Relaxed point defects in CuLuO2 (R-3m)

Each is one defect in a periodic cell, named by the atoms that it adds and removes. Nearby atoms may have rearranged, and its site needn't be the most stable one. Unless it was free, the lattice is the bulk crystal's, which may come from another functional.

One O vacancy (Cu15Lu15O29), relaxed in r2SCAN:
59
Lattice="-5.1396 8.9021 0 8.566 0.9891 5.691 -8.566 -2.9674 -17.0731" pbc="T T T"
Lu -5.138 -0.992 -14.17
O -3.422 -2.007 -13.173
O -5.137 1.006 -13.168
O -6.86 3.965 -13.187
Cu -1.717 0.984 -11.364
Cu -6.838 3.974 -11.37
Cu -3.439 3.955 -11.366
Cu -8.538 6.91 -11.362
Cu -5.141 1.005 -11.348
Cu -5.138 6.921 -11.022
O -6.862 3.919 -9.556
O -8.6 6.933 -9.552
O -5.147 0.985 -9.529
O -1.742 1.02 -9.548
O -3.415 3.912 -9.549
Lu 0.003 0.039 -8.6
Lu -6.891 5.911 -8.585
Lu -3.396 5.917 -8.605
Lu -3.43 -0.003 -8.508
Lu -5.144 2.963 -8.506
Lu -1.711 2.966 -8.489
O -1.647 -1.024 -7.557
O 1.643 -1.031 -7.552
O -5.138 5.019 -7.558
O -3.43 1.974 -7.463
O 0.017 1.952 -7.502
O -1.722 4.976 -7.523
Cu 0.007 1.926 -5.678
Cu -5.136 5.039 -5.72
Cu -1.732 4.969 -5.702
Cu -6.762 7.891 -5.718
Cu -3.517 7.879 -5.713
Cu -3.425 1.958 -5.649
O -0.006 1.952 -3.855
O -1.717 4.942 -3.885
O -5.139 4.971 -3.89
O -6.825 7.927 -3.886
O -3.447 7.921 -3.882
O -3.425 1.953 -3.834
Lu -3.433 3.954 -2.86
Lu -1.735 6.921 -2.852
Lu -1.69 0.97 -2.764
Lu 1.688 0.972 -2.777
Lu -0.012 3.939 -2.845
Lu -5.136 6.955 -2.78
O 3.423 -0.018 -1.798
O -1.72 2.977 -1.798
O 1.7 2.971 -1.791
O -3.424 5.926 -1.802
O 0.007 5.939 -1.828
O 0.003 -0.006 -1.69
Cu 3.397 0.007 0.014
Cu 1.707 2.945 0.023
Cu 0.009 5.931 -0.005
O 1.752 2.991 1.835
O -0.004 5.921 1.817
O -1.684 8.927 1.825
Lu 1.731 4.964 2.848
Lu 0.02 7.918 2.812
